Relaxed point defects in SbBiNb2O8 (P21)

Each is one defect in a periodic cell, named by the atoms that it adds and removes. Nearby atoms may have rearranged, and its site needn't be the most stable one. Unless it was free, the lattice is the bulk crystal's, which may come from another functional.

O in place of one Nb atom (Bi8Nb15O65Sb8, charge -4, atomic moments summing to 0.8 μB), loosely relaxed in r2SCAN:
96
Lattice="-0.1047 0 11.2673 -9.913 0 -5.5935 0 -11.8076 0" pbc="T T T"
Sb -9.671 -6.042 -5.422
O -8.335 -4.699 -4.577
O -9.06 -6.908 -3.646
O -8.536 -2.154 -3.241
Bi -7.114 -11.692 -3.046
Bi -7.639 -5.543 -2.608
O -6.006 -8.861 -2.469
O -6.275 -7.601 -2.178
Nb -4.937 -2.98 -2.186
O -8.649 -9.293 -2.095
O -3.675 -9.601 -1.874
O -5.907 -1.2 -1.822
O -4.195 -4.763 -1.74
O -9.332 -4.64 -1.743
O -6.778 -10.794 -0.883
O -1.542 -3.452 -0.865
O -6.562 -3.675 -0.82
O -3.188 -6.987 -0.747
O -8.274 -6.905 -0.675
Nb -2.454 -8.924 -0.591
Nb -7.375 -8.805 -0.636
O -4.121 -2.359 -0.368
O -9.033 -2.295 -0.386
Sb -5.315 -0.08 -0.112
Sb -4.635 -5.96 0.146
Sb -9.753 -6.024 0.284
O -5.781 -8.315 0.361
O -0.807 -8.123 0.42
Nb -7.548 -2.983 0.588
Nb -2.533 -2.899 0.572
O -1.737 -1.013 0.737
O -8.438 -9.329 0.807
O -3.325 -9.517 0.949
O -6.671 -1.146 0.871
O -3.291 -4.733 1.01
O -8.402 -4.699 1.1
O -5.717 -10.683 1.813
O -0.691 -10.585 1.798
O -4.091 -7.005 1.929
O -9.145 -6.943 2.016
O -6.189 -3.612 2.042
O -1.218 -3.458 2.038
Nb -4.998 -8.854 2.197
Nb -0.032 -8.779 2.159
Nb -9.951 -8.854 2.269
O -8.543 -2.179 2.394
O -3.648 -2.152 2.352
Bi -2.378 -11.592 2.636
Bi -7.416 -11.759 2.696
Bi -2.626 -5.799 3.006
Bi -7.627 -5.703 3.052
O -6.403 -8.143 3.191
O -1.397 -8.087 3.275
Nb -4.996 -2.96 3.389
Nb -0.038 -2.808 3.396
O -8.761 -9.441 3.591
O -3.825 -9.419 3.608
O -5.983 -1.167 3.679
O -0.897 -1.013 3.69
O -4.253 -4.689 3.765
O -9.288 -4.668 3.881
O -1.554 -10.526 4.528
O -6.652 -10.667 4.671
O -6.617 -3.669 4.745
O -1.645 -3.443 4.756
O -8.291 -6.966 4.884
O -3.353 -6.98 4.856
Nb -7.354 -8.838 5.093
Nb -2.477 -8.804 5.078
O -4.258 -2.325 5.241
O -9.088 -2.321 5.279
Sb -5.217 -0.125 5.422
Sb -0.437 -0.018 5.587
O -5.852 -8.092 5.876
O -0.97 -8.086 6.045
Sb -4.8 -6.228 6.067
Nb -7.552 -2.97 6.164
Nb -2.664 -2.934 6.2
O -6.717 -1.157 6.322
O -2.001 -0.975 6.281
O -3.283 -9.671 6.469
O -8.383 -9.371 6.529
O -3.354 -4.705 6.682
O -5.315 -11.162 7.397
O -0.857 -10.539 7.351
O -3.98 -7.078 7.612
O -1.235 -3.389 7.614
O -6.29 -3.57 7.742
O -3.761 -2.21 8.005
Bi -3.066 -11.152 8.079
Bi -2.604 -5.887 8.598
O -1.429 -8.088 8.911
Nb -0.096 -2.832 9.006
O -0.827 -1.057 9.343
O -1.548 -10.547 10.274
Sb -0.326 -0.088 11.028

O in place of one Nb atom (Bi8Nb15O65Sb8, charge -6, atomic moments summing to 0.8 μB), loosely relaxed in r2SCAN:
96
Lattice="-0.1047 0 11.2673 -9.913 0 -5.5935 0 -11.8076 0" pbc="T T T"
Sb -9.66 -6.083 -5.392
O -8.297 -4.752 -4.642
O -9.049 -6.976 -3.642
O -8.593 -2.291 -3.303
Bi -7.042 -11.044 -2.992
Bi -7.562 -5.583 -2.605
O -6.515 -8.949 -2.516
Nb -4.976 -2.869 -2.172
O -3.668 -9.619 -1.857
O -8.902 -9.408 -1.931
O -5.845 -1.132 -1.823
O -9.292 -4.661 -1.729
O -4.176 -4.737 -1.704
O -5.983 -6.813 -1.253
O -6.78 -10.742 -0.78
Nb -7.218 -8.586 -0.808
O -8.44 -6.954 -0.798
O -3.136 -6.969 -0.771
O -6.542 -3.71 -0.818
Nb -2.395 -8.938 -0.614
O -4.099 -2.361 -0.358
O -9.016 -2.304 -0.408
Sb -4.648 -5.899 -0.099
Sb -5.302 -0.052 -0.094
Sb -9.804 -5.982 0.237
O -0.792 -8.131 0.4
O -5.831 -8.546 0.497
Nb -7.539 -2.976 0.581
Nb -2.52 -2.911 0.578
O -1.709 -1.038 0.747
O -8.472 -9.259 0.792
O -3.286 -9.497 0.946
O -6.657 -1.161 0.857
O -8.384 -4.716 1.044
O -3.309 -4.735 0.972
O -0.723 -10.592 1.75
O -5.63 -10.771 1.909
O -4.173 -7.014 1.865
O -9.175 -6.898 1.977
O -6.217 -3.635 2.044
Nb -9.812 -8.902 2.129
O -1.263 -3.526 2.063
Nb -4.982 -8.86 2.223
Nb -0.044 -8.801 2.231
O -8.552 -2.194 2.357
O -3.663 -2.185 2.35
Bi -2.394 -11.577 2.642
Bi -7.389 -11.751 2.693
Bi -2.694 -5.832 2.913
Bi -7.647 -5.702 3.022
O -6.393 -8.186 3.238
O -1.482 -8.071 3.234
Nb -5.014 -2.981 3.397
Nb -0.047 -2.847 3.393
O -8.771 -9.462 3.604
O -3.803 -9.499 3.625
O -6.002 -1.206 3.664
O -0.892 -1.029 3.675
O -9.289 -4.669 3.839
O -4.286 -4.726 3.75
O -1.569 -10.534 4.511
O -6.673 -10.693 4.697
O -3.418 -7.01 4.822
O -6.603 -3.687 4.757
O -1.627 -3.468 4.772
O -8.311 -7.001 4.86
Nb -7.381 -8.854 5.102
Nb -2.493 -8.8 5.063
O -4.237 -2.352 5.22
O -9.061 -2.327 5.247
Sb -5.216 -0.168 5.422
Sb -0.439 -0.02 5.548
O -5.891 -8.114 5.886
O -1.014 -8.031 6.007
Sb -4.801 -6.208 6.061
Nb -7.535 -2.956 6.193
Nb -2.655 -2.963 6.211
O -6.678 -1.199 6.285
O -1.994 -0.989 6.266
O -3.239 -9.664 6.48
O -8.376 -9.436 6.587
O -3.358 -4.737 6.621
O -0.847 -10.554 7.321
O -5.217 -11.14 7.353
O -4.007 -7.091 7.6
O -1.237 -3.398 7.619
O -6.283 -3.602 7.768
O -3.755 -2.236 7.982
Bi -3.015 -11.142 8.087
Bi -2.506 -6.047 8.57
O -1.423 -8.092 8.844
Nb -0.087 -2.831 9.013
O -0.807 -1.055 9.348
O -1.522 -10.569 10.266
O -1.619 -3.449 10.411
Sb -0.298 -0.097 11.053

O in place of one Bi atom (Bi7Nb16O65Sb8, charge +1), loosely relaxed in r2SCAN:
96
Lattice="-0.1047 0 11.2673 -9.913 0 -5.5935 0 -11.8076 0" pbc="T T T"
Sb -9.668 -6.037 -5.405
O -8.245 -4.849 -4.63
O -9.093 -7.034 -3.667
O -8.636 -2.381 -3.283
O -6.082 -11.737 -2.973
Bi -7.59 -5.867 -2.613
O -6.281 -8.098 -2.299
Nb -4.9 -2.946 -2.2
O -8.791 -9.386 -1.972
O -5.38 -0.726 -2.02
O -4.228 -4.689 -1.83
O -9.258 -4.738 -1.718
O -1.596 -3.601 -0.898
O -6.511 -3.258 -0.875
O -6.417 -10.455 -0.793
O -8.269 -6.958 -0.766
O -3.339 -6.979 -0.829
Nb -2.461 -8.852 -0.555
Nb -7.412 -8.881 -0.533
O -4.07 -2.276 -0.43
O -9.148 -2.319 -0.35
Sb -0.284 -0.055 -0.067
Sb -5.209 -11.707 0.083
Sb -4.773 -6.037 0.229
Sb -9.67 -5.921 0.188
O -1.049 -8.148 0.479
Nb -2.567 -2.98 0.544
O -5.992 -8.008 0.557
Nb -7.587 -2.854 0.568
O -3.63 -9.421 0.752
O -1.735 -1.11 0.829
O -6.787 -0.97 0.791
O -8.461 -9.479 0.874
O -8.264 -4.704 1.005
O -3.39 -4.73 1.03
O -0.858 -10.63 1.76
O -5.822 -10.567 1.862
O -9.089 -6.995 1.934
O -4.139 -6.949 1.964
O -6.165 -3.482 2.044
O -1.284 -3.59 2.064
Nb -0.058 -8.895 2.269
Nb -5.066 -8.772 2.277
O -8.603 -2.189 2.403
O -3.63 -2.192 2.393
Bi -7.541 -11.635 2.647
Bi -2.468 -11.773 2.688
Bi -2.547 -5.79 2.947
Bi -7.636 -5.825 2.994
O -1.438 -8.061 3.278
O -6.388 -8.064 3.408
Nb -5.046 -2.915 3.39
Nb -0.069 -2.939 3.396
O -3.801 -9.401 3.533
Nb -9.95 -2.905 3.512
O -8.754 -9.52 3.558
O -5.956 -1.067 3.626
O -0.913 -1.076 3.708
O -9.304 -4.752 3.823
O -4.218 -4.65 3.946
O -1.676 -10.601 4.596
O -6.581 -10.673 4.663
O -1.742 -3.481 4.784
O -8.353 -7.037 4.869
O -3.284 -6.918 4.853
O -6.463 -3.532 4.867
Nb -2.497 -8.829 5.043
Nb -7.546 -8.883 5.1
O -9.174 -2.443 5.264
O -4.184 -1.768 5.259
Sb -0.319 -0.031 5.42
Sb -5.572 -0.355 5.451
Sb -4.724 -5.802 5.667
O -1.014 -8.199 6.086
O -6.063 -8.449 6.219
Nb -7.608 -3.019 6.28
Nb -2.523 -2.863 6.319
O -7.034 -1.156 6.28
O -3.6 -9.483 6.382
O -8.69 -9.43 6.415
O -1.744 -1.019 6.421
O -3.509 -4.613 6.664
O -5.275 -11.181 7.353
O -0.833 -10.585 7.43
O -4.141 -6.983 7.579
O -1.261 -3.497 7.633
O -6.257 -3.47 7.725
Nb -0.105 -8.827 7.841
Nb -4.969 -8.681 7.867
O -3.66 -2.17 7.987
Bi -2.472 -11.689 8.364
Bi -2.644 -5.78 8.653
O -1.441 -8.064 8.948
O -3.831 -9.539 9.132
O -0.938 -1.09 9.39
O -1.719 -10.622 10.308

O in place of one Bi atom (Bi7Nb16O65Sb8, charge +3), loosely relaxed in r2SCAN:
96
Lattice="-0.1047 0 11.2673 -9.913 0 -5.5935 0 -11.8076 0" pbc="T T T"
O -9.136 -6.919 -3.712
Nb -9.903 -8.815 -3.415
O -8.63 -3.213 -2.983
Bi -7.833 -5.389 -2.722
O -6.234 -8.705 -2.479
Nb -4.987 -3.011 -2.182
O -6.705 -11.736 -2.012
O -8.805 -9.409 -2.034
O -4.183 -4.662 -1.752
O -5.552 -0.783 -1.813
O -9.751 -5.111 -1.387
O -7.965 -7.048 -0.852
O -6.618 -10.93 -0.8
O -3.302 -6.984 -0.845
O -1.575 -3.474 -0.83
O -6.536 -3.385 -0.844
Nb -7.347 -8.955 -0.704
Nb -2.445 -8.859 -0.571
O -4.132 -2.195 -0.373
O -9.131 -2.42 -0.302
Sb -0.262 -0.028 -0.138
Sb -9.355 -6.232 0.169
Sb -4.742 -5.992 0.166
Sb -4.996 -0.309 0.159
O -0.932 -8.113 0.336
O -5.854 -8.312 0.364
Nb -7.572 -2.919 0.646
Nb -2.548 -2.932 0.611
O -8.502 -9.415 0.701
O -1.744 -1.04 0.801
O -3.441 -9.442 0.858
O -6.626 -1.176 0.927
O -8.338 -4.782 1.017
O -3.456 -4.67 0.989
O -0.812 -10.539 1.689
O -5.787 -10.61 1.904
O -8.913 -7.016 1.942
O -4.195 -6.94 1.911
O -6.222 -3.615 2.113
Nb -9.949 -8.798 2.219
Nb -5.075 -8.812 2.174
O -1.414 -3.518 2.165
O -3.769 -2.045 2.336
O -8.608 -2.216 2.407
Bi -7.482 -11.658 2.692
Bi -2.375 -11.639 2.66
Bi -2.624 -5.715 2.922
Bi -7.573 -5.724 3.097
O -1.395 -7.955 3.18
O -6.404 -8.097 3.272
Nb -5.069 -2.879 3.403
O -8.778 -9.507 3.497
O -3.817 -9.344 3.619
Nb -0.286 -2.911 3.649
O -0.803 -1.051 3.626
O -9.328 -4.7 3.77
O -6.033 -1.073 3.771
O -4.226 -4.522 3.957
O -1.539 -10.461 4.554
O -6.733 -10.726 4.712
Nb -2.464 -8.669 4.828
O -8.38 -7.056 4.782
O -3.312 -6.816 4.804
O -6.552 -3.48 4.864
O -1.828 -3.409 4.86
Nb -7.472 -8.849 5.048
O -9.174 -2.349 5.312
O -4.272 -1.767 5.35
Sb -0.329 -11.689 5.549
Sb -5.639 -0.326 5.593
Sb -9.842 -6.098 5.77
Sb -4.78 -5.863 5.78
O -0.829 -7.586 5.943
O -5.906 -8.367 5.988
Nb -7.657 -2.997 6.256
O -8.567 -9.32 6.433
O -8.291 -4.908 6.41
Nb -2.698 -2.788 6.397
O -1.824 -0.943 6.386
O -3.103 -9.059 6.481
O -6.959 -1.186 6.632
O -3.568 -4.58 6.696
O -4.878 -10.939 6.883
O -0.856 -10.499 7.283
O -4.322 -6.979 7.557
Nb -4.902 -8.985 7.651
O -6.214 -3.626 7.707
O -1.356 -3.382 7.674
O -3.751 -2.087 8.068
Bi -2.524 -11.634 8.325
Bi -2.717 -5.915 8.56
O -1.387 -8.016 8.846
O -3.717 -9.497 9.09
Nb -0.093 -2.884 9.079
O -0.909 -1.026 9.343
O -1.671 -10.579 10.238

O in place of one Bi atom (Bi7Nb16O65Sb8, charge -1), loosely relaxed in r2SCAN:
96
Lattice="-0.1047 0 11.2673 -9.913 0 -5.5935 0 -11.8076 0" pbc="T T T"
O -9.076 -7.002 -3.689
O -8.629 -2.339 -3.358
O -6.214 -11.728 -2.857
Bi -7.546 -5.813 -2.683
O -6.298 -8.116 -2.273
Nb -9.923 -2.917 -2.208
Nb -4.888 -2.912 -2.219
O -8.778 -9.364 -2.002
O -5.402 -0.705 -1.93
O -9.16 -4.698 -1.751
O -4.178 -4.651 -1.838
O -3.392 -6.996 -0.842
O -8.226 -6.929 -0.776
O -1.487 -3.538 -0.783
O -6.468 -3.285 -0.843
O -6.408 -10.427 -0.701
Nb -7.434 -8.863 -0.543
Nb -2.492 -8.834 -0.544
O -9.08 -2.271 -0.396
O -4.025 -2.26 -0.442
Sb -0.298 -0.022 -0.049
Sb -5.215 -11.726 0.115
Sb -9.656 -5.916 0.14
Sb -4.778 -6.025 0.228
O -1.128 -8.122 0.524
O -6.023 -7.988 0.589
Nb -2.573 -2.963 0.596
Nb -7.553 -2.859 0.583
O -3.68 -9.451 0.74
O -8.538 -9.424 0.825
O -6.771 -0.994 0.818
O -1.722 -1.098 0.856
O -3.36 -4.752 1.008
O -8.318 -4.686 1.007
O -0.875 -10.605 1.785
O -5.868 -10.561 1.93
O -9.146 -6.962 1.928
O -4.129 -6.966 1.941
O -1.284 -3.588 2.119
O -6.21 -3.537 2.055
Nb -0.056 -8.841 2.249
Nb -5.097 -8.781 2.266
O -8.65 -2.186 2.363
O -3.647 -2.23 2.363
Bi -7.534 -11.709 2.742
Bi -2.468 -11.746 2.711
Bi -2.556 -5.799 2.936
Bi -7.644 -5.795 2.978
O -1.428 -8.054 3.295
O -6.374 -8.064 3.437
Nb -5.059 -2.926 3.418
O -8.787 -9.491 3.504
O -3.793 -9.421 3.507
O -5.91 -1.107 3.625
O -0.934 -1.089 3.728
O -9.274 -4.723 3.881
O -4.238 -4.738 3.889
O -1.693 -10.624 4.615
O -6.784 -10.708 4.683
O -8.354 -7.009 4.84
O -3.317 -6.965 4.825
O -6.477 -3.665 4.832
O -1.549 -3.601 4.842
Nb -2.527 -8.842 5.041
Nb -7.578 -8.897 5.076
O -9.037 -2.335 5.194
O -4.064 -2.257 5.177
Sb -5.291 -0.079 5.4
Sb -0.324 -0.053 5.449
Sb -4.745 -5.842 5.643
Sb -9.716 -5.914 5.819
O -1.059 -8.184 6.079
O -6.124 -8.479 6.227
Nb -7.517 -2.879 6.224
Nb -2.574 -2.908 6.194
O -6.638 -1.214 6.209
O -3.619 -9.455 6.395
O -8.787 -9.414 6.362
O -1.744 -1.072 6.431
O -8.301 -4.791 6.634
O -3.454 -4.709 6.64
O -0.882 -10.591 7.418
O -5.454 -10.981 7.533
O -4.205 -7.018 7.557
O -1.324 -3.56 7.742
Nb -0.142 -8.812 7.82
O -6.261 -3.497 7.764
Nb -5.029 -8.765 7.899
O -3.67 -2.161 7.947
Bi -2.504 -11.699 8.361
Bi -2.684 -5.811 8.571
O -1.459 -8.088 8.964
O -3.813 -9.522 9.147
Nb -0.098 -2.9 9.067
O -0.953 -1.073 9.397
O -1.749 -10.622 10.323

O in place of one Bi atom (Bi7Nb16O65Sb8, charge -3), loosely relaxed in r2SCAN:
96
Lattice="-0.1047 0 11.2673 -9.913 0 -5.5935 0 -11.8076 0" pbc="T T T"
O -9.074 -6.986 -3.678
O -6.447 -10.349 -3.377
O -8.615 -2.367 -3.325
Bi -7.517 -5.853 -2.614
O -6.348 -7.984 -2.239
Nb -9.904 -2.94 -2.162
Nb -4.985 -2.816 -2.183
O -3.809 -9.479 -2.083
O -8.81 -9.348 -2.021
O -5.699 -1.102 -1.792
O -9.189 -4.719 -1.701
O -4.236 -4.693 -1.703
O -3.379 -7.008 -0.82
O -6.518 -3.527 -0.795
O -6.524 -10.544 -0.743
O -8.249 -6.933 -0.732
O -1.408 -3.544 -0.727
Nb -7.393 -8.887 -0.582
Nb -2.501 -8.846 -0.57
O -3.985 -2.392 -0.355
O -9.064 -2.279 -0.371
Sb -5.269 -0.091 -0.12
Sb -0.278 -0.023 -0.088
Sb -9.691 -5.949 0.177
Sb -4.736 -5.933 0.177
O -1.099 -8.139 0.468
O -6.006 -8.085 0.554
Nb -2.512 -2.97 0.642
Nb -7.55 -2.936 0.6
O -3.607 -9.456 0.785
O -8.547 -9.414 0.8
O -6.742 -1.075 0.837
O -1.671 -1.101 0.861
O -3.31 -4.778 1.019
O -8.37 -4.7 1.071
O -0.841 -10.61 1.766
O -5.813 -10.598 1.911
O -4.134 -6.979 1.938
O -9.148 -6.972 1.964
O -6.182 -3.571 2.05
Nb -5.074 -8.817 2.223
Nb -0.045 -8.83 2.217
O -1.276 -3.626 2.184
O -8.626 -2.197 2.393
O -3.616 -2.211 2.396
Bi -7.471 -11.73 2.692
Bi -2.444 -11.738 2.698
Bi -2.58 -5.837 2.946
Bi -7.607 -5.847 2.991
O -6.409 -8.075 3.35
O -1.447 -8.066 3.262
Nb -5.021 -2.989 3.428
O -8.794 -9.471 3.514
Nb -9.976 -2.928 3.499
O -3.814 -9.413 3.557
O -5.914 -1.121 3.627
O -0.931 -1.095 3.739
O -9.222 -4.717 3.904
O -4.224 -4.725 3.85
O -1.701 -10.638 4.63
O -6.735 -10.694 4.673
O -8.331 -7.001 4.83
O -6.493 -3.602 4.814
O -3.319 -6.954 4.865
O -1.545 -3.572 4.899
Nb -2.499 -8.823 5.036
Nb -7.519 -8.895 5.052
O -9.016 -2.283 5.221
O -4.082 -2.277 5.204
Sb -5.259 -0.122 5.348
Sb -0.332 -0.065 5.467
Sb -4.795 -5.98 5.795
Sb -9.681 -5.9 5.826
O -0.985 -8.165 6.029
O -6.034 -8.259 6.079
Nb -2.611 -2.943 6.244
Nb -7.489 -2.869 6.251
O -6.597 -1.192 6.275
O -8.729 -9.356 6.352
O -1.768 -1.076 6.445
O -3.526 -9.282 6.468
O -8.276 -4.782 6.632
O -3.483 -4.713 6.669
O -5.336 -10.901 7.291
O -0.883 -10.619 7.403
O -4.332 -6.955 7.574
O -6.227 -3.557 7.742
Nb -0.124 -8.835 7.801
O -1.305 -3.545 7.773
Nb -5.164 -8.925 7.857
O -3.651 -2.176 8.015
Bi -2.499 -11.74 8.349
Bi -2.793 -5.81 8.603
O -1.486 -8.144 8.917
O -0.959 -1.082 9.392
O -1.77 -10.645 10.304

O in place of one Bi atom (Bi7Nb16O65Sb8, charge -5), loosely relaxed in r2SCAN:
96
Lattice="-0.1047 0 11.2673 -9.913 0 -5.5935 0 -11.8076 0" pbc="T T T"
O -9.058 -6.941 -3.71
O -8.519 -2.622 -3.281
Bi -7.492 -5.743 -2.701
O -6.293 -8.061 -2.343
Nb -4.9 -2.821 -2.273
O -8.791 -9.301 -2.054
O -5.634 -1.087 -1.902
O -9.12 -4.705 -1.72
O -4.172 -4.668 -1.742
O -6.476 -10.504 -0.946
O -3.327 -6.966 -0.861
O -8.147 -6.915 -0.804
O -6.476 -3.474 -0.824
O -1.406 -3.526 -0.77
Nb -7.375 -8.858 -0.608
Nb -2.428 -8.782 -0.607
O -3.961 -2.345 -0.41
O -9.068 -2.282 -0.309
Sb -5.253 -0.045 -0.243
Sb -0.223 -11.768 -0.034
Sb -9.624 -5.873 0.05
Sb -4.678 -5.919 0.15
O -1.03 -8.022 0.434
O -5.964 -8.067 0.496
Nb -7.442 -2.905 0.613
Nb -2.509 -2.94 0.601
O -3.578 -9.365 0.707
O -8.479 -9.431 0.764
O -1.655 -1.08 0.796
O -6.71 -1.013 0.768
O -8.329 -4.667 1.024
O -3.266 -4.749 0.986
O -0.896 -10.471 1.666
O -5.797 -10.535 1.842
O -9.047 -6.963 1.914
O -4.09 -6.946 1.906
O -6.185 -3.515 2.067
Nb -9.979 -8.785 2.197
Nb -5.009 -8.782 2.196
Nb -0.032 -8.794 2.181
O -1.29 -3.508 2.204
O -3.645 -2.23 2.35
O -8.574 -2.158 2.404
Bi -7.372 -11.666 2.734
Bi -2.205 -0.095 2.795
Bi -7.59 -5.782 2.951
Bi -2.548 -5.766 2.981
O -0.091 -0.703 3.168
O -6.326 -8.031 3.338
O -1.408 -8.027 3.26
O -8.678 -9.467 3.473
O -3.754 -9.428 3.484
Nb -9.945 -2.877 3.471
Nb -5.022 -2.867 3.512
Nb -0.06 -2.827 3.495
O -5.831 -1.047 3.701
O -4.228 -4.709 3.836
O -9.209 -4.676 3.862
O -1.642 -1.658 4.501
O -1.626 -10.67 4.653
O -6.664 -10.614 4.693
O -8.369 -6.979 4.771
O -3.274 -6.955 4.812
O -6.505 -3.559 4.815
O -1.399 -3.989 4.925
Nb -2.442 -8.858 4.979
Nb -7.495 -8.798 5.036
O -4.047 -2.383 5.236
O -9.012 -2.291 5.246
Sb -0.241 -0.244 5.361
Sb -5.325 -11.725 5.691
Sb -4.681 -5.863 5.746
Sb -9.697 -5.892 5.807
O -0.983 -8.219 6.045
O -6.063 -8.154 6.094
Nb -2.396 -2.832 6.092
O -8.67 -9.335 6.349
O -3.569 -9.344 6.338
Nb -7.517 -2.853 6.294
O -6.671 -1.137 6.38
O -8.213 -4.825 6.551
O -3.345 -4.67 6.62
O -1.588 -1.071 6.745
O -5.708 -10.566 7.339
O -0.865 -10.526 7.536
O -4.173 -6.948 7.503
O -6.134 -3.619 7.687
O -1.228 -3.529 7.729
Nb -5.077 -8.858 7.819
O -3.588 -2.237 7.927
Bi -2.409 -11.706 8.405
Bi -2.694 -5.717 8.523
O -1.363 -8.035 8.939
O -3.76 -9.419 9.101
O -0.884 -1.037 9.456
O -1.664 -10.572 10.309

O in place of one Bi atom (Bi7Nb16O65Sb8, charge +2, atomic moments summing to 0.8 μB), loosely relaxed in r2SCAN:
96
Lattice="-0.1047 0 11.2673 -9.913 0 -5.5935 0 -11.8076 0" pbc="T T T"
O -8.225 -4.841 -4.637
O -9.084 -7.043 -3.701
O -8.641 -2.404 -3.262
O -6.016 -11.762 -2.971
Bi -7.61 -5.878 -2.609
O -6.29 -8.071 -2.296
Nb -4.862 -2.946 -2.145
O -8.793 -9.385 -1.977
O -5.284 -0.651 -2.014
O -4.192 -4.676 -1.78
O -9.304 -4.76 -1.72
O -3.366 -7.009 -0.863
O -1.618 -3.551 -0.885
O -6.446 -10.449 -0.828
O -8.288 -6.959 -0.757
O -6.485 -3.262 -0.844
Nb -2.489 -8.884 -0.579
Nb -7.438 -8.855 -0.536
O -4.091 -2.151 -0.397
O -9.136 -2.342 -0.346
Sb -0.284 -0.033 -0.028
Sb -5.266 -11.644 0.088
Sb -4.76 -6.04 0.206
Sb -9.702 -5.926 0.19
O -1.176 -8.174 0.534
O -5.984 -8.04 0.545
O -3.727 -9.666 0.627
Nb -2.571 -2.963 0.58
Nb -7.589 -2.879 0.582
O -1.756 -1.086 0.833
O -6.772 -0.973 0.784
O -8.45 -9.48 0.879
O -8.281 -4.715 1.005
O -3.417 -4.716 1.024
O -5.775 -10.654 1.839
O -0.86 -10.626 1.773
O -9.11 -6.999 1.939
O -4.073 -7.018 1.903
O -1.298 -3.558 2.053
O -6.19 -3.506 2.073
Nb -5.041 -8.784 2.245
Nb -0.061 -8.882 2.267
O -8.599 -2.18 2.405
O -3.652 -2.179 2.406
Bi -7.554 -11.669 2.646
Bi -2.469 -11.761 2.72
Bi -2.539 -5.803 2.94
Bi -7.648 -5.824 2.972
O -1.406 -8.018 3.298
O -6.363 -8.123 3.376
Nb -5.056 -2.922 3.401
Nb -0.082 -2.935 3.42
O -8.755 -9.536 3.549
O -3.741 -9.403 3.465
Nb -9.944 -2.882 3.537
O -6.012 -1.099 3.642
O -0.905 -1.072 3.723
O -9.302 -4.763 3.845
O -4.224 -4.661 3.93
O -6.544 -10.663 4.644
O -1.664 -10.59 4.605
O -8.336 -7.042 4.849
O -3.283 -6.907 4.833
O -1.761 -3.472 4.788
O -6.406 -3.512 4.936
Nb -2.488 -8.813 5.032
Nb -7.558 -8.89 5.091
O -9.149 -2.467 5.268
O -4.179 -1.696 5.267
Sb -5.603 -0.361 5.448
Sb -0.31 -0.013 5.433
Sb -4.728 -5.788 5.655
Sb -9.742 -5.996 5.824
O -1.011 -8.191 6.091
O -6.096 -8.457 6.228
Nb -7.583 -3.001 6.325
O -7.081 -1.111 6.301
O -8.734 -9.432 6.38
O -3.615 -9.435 6.351
Nb -2.502 -2.866 6.351
O -1.721 -1.026 6.437
O -3.521 -4.603 6.673
O -5.221 -11.182 7.299
O -0.824 -10.587 7.405
O -4.153 -6.968 7.569
O -1.245 -3.521 7.642
Nb -0.107 -8.831 7.846
O -6.235 -3.411 7.772
Nb -4.983 -8.665 7.86
O -3.639 -2.171 8.018
Bi -2.456 -11.699 8.358
Bi -2.646 -5.801 8.64
O -1.457 -8.096 8.965
O -3.847 -9.563 9.088
O -0.911 -1.084 9.394
O -1.683 -10.607 10.286

O in place of one Bi atom (Bi7Nb16O65Sb8, charge +4, atomic moments summing to 0.9 μB), loosely relaxed in r2SCAN:
96
Lattice="-0.1047 0 11.2673 -9.913 0 -5.5935 0 -11.8076 0" pbc="T T T"
O -9.133 -6.912 -3.716
Nb -9.899 -8.793 -3.411
O -8.661 -3.219 -3.006
Bi -7.843 -5.347 -2.747
O -6.229 -8.788 -2.448
Nb -4.98 -3.082 -2.212
O -6.584 -11.637 -1.968
O -8.827 -9.369 -2.009
O -4.163 -4.701 -1.785
O -5.674 -0.803 -1.737
O -9.786 -5.108 -1.402
O -6.529 -3.406 -0.86
O -6.744 -10.982 -0.782
O -7.955 -7.013 -0.805
O -3.268 -6.989 -0.845
O -1.569 -3.489 -0.834
Nb -7.366 -8.879 -0.699
Nb -2.432 -8.872 -0.559
O -4.139 -2.23 -0.435
O -9.115 -2.393 -0.327
Sb -0.264 -0.036 -0.123
Sb -9.396 -6.204 0.167
Sb -4.724 -6.02 0.168
O -0.913 -8.106 0.326
O -5.813 -8.354 0.353
Sb -4.855 -0.484 0.399
Nb -7.58 -2.938 0.626
Nb -2.533 -2.942 0.595
O -8.439 -9.462 0.724
O -1.781 -1.028 0.785
O -3.402 -9.474 0.876
O -8.375 -4.767 1.023
O -3.465 -4.664 0.975
O -6.607 -1.213 0.951
O -0.795 -10.531 1.684
O -8.922 -7.018 1.928
O -4.182 -6.953 1.913
O -5.711 -10.68 1.96
O -6.249 -3.669 2.098
O -3.998 -1.871 2.136
Nb -9.917 -8.8 2.24
Nb -5.063 -8.84 2.172
O -1.482 -3.454 2.186
O -8.609 -2.216 2.384
Bi -7.491 -11.637 2.692
Bi -2.35 -11.567 2.695
Bi -2.619 -5.717 2.918
Bi -7.573 -5.736 3.099
O -1.413 -7.942 3.16
O -6.404 -8.143 3.255
Nb -5.123 -2.875 3.363
O -8.775 -9.522 3.524
O -3.794 -9.34 3.617
O -0.788 -1.021 3.618
Nb -0.299 -2.877 3.651
O -9.327 -4.699 3.753
O -6.111 -1.103 3.801
O -4.178 -4.431 3.907
O -1.511 -10.435 4.558
O -6.724 -10.721 4.715
Nb -2.457 -8.654 4.835
O -8.383 -7.069 4.771
O -3.311 -6.792 4.802
O -6.541 -3.485 4.831
O -1.81 -3.38 4.876
Nb -7.462 -8.85 5.07
O -9.171 -2.356 5.302
O -4.248 -1.725 5.301
Sb -0.315 -11.673 5.57
Sb -5.641 -0.329 5.594
Sb -9.845 -6.114 5.763
Sb -4.786 -5.872 5.806
O -0.833 -7.594 5.928
O -5.904 -8.335 6.009
Nb -7.654 -3.009 6.227
O -8.28 -4.917 6.39
Nb -2.712 -2.772 6.396
O -1.818 -0.929 6.395
O -8.547 -9.327 6.455
O -3.126 -9.068 6.472
O -3.573 -4.566 6.69
O -6.93 -1.223 6.657
O -4.923 -10.933 6.92
O -0.848 -10.485 7.279
O -4.322 -6.972 7.558
Nb -4.895 -8.999 7.652
O -6.237 -3.691 7.692
O -1.377 -3.354 7.682
O -3.817 -2.069 8.041
Bi -2.495 -11.623 8.333
Bi -2.684 -5.953 8.552
O -1.367 -8.021 8.842
O -3.699 -9.475 9.09
Nb -0.084 -2.88 9.059
O -0.902 -1.025 9.343
O -1.641 -10.57 10.228
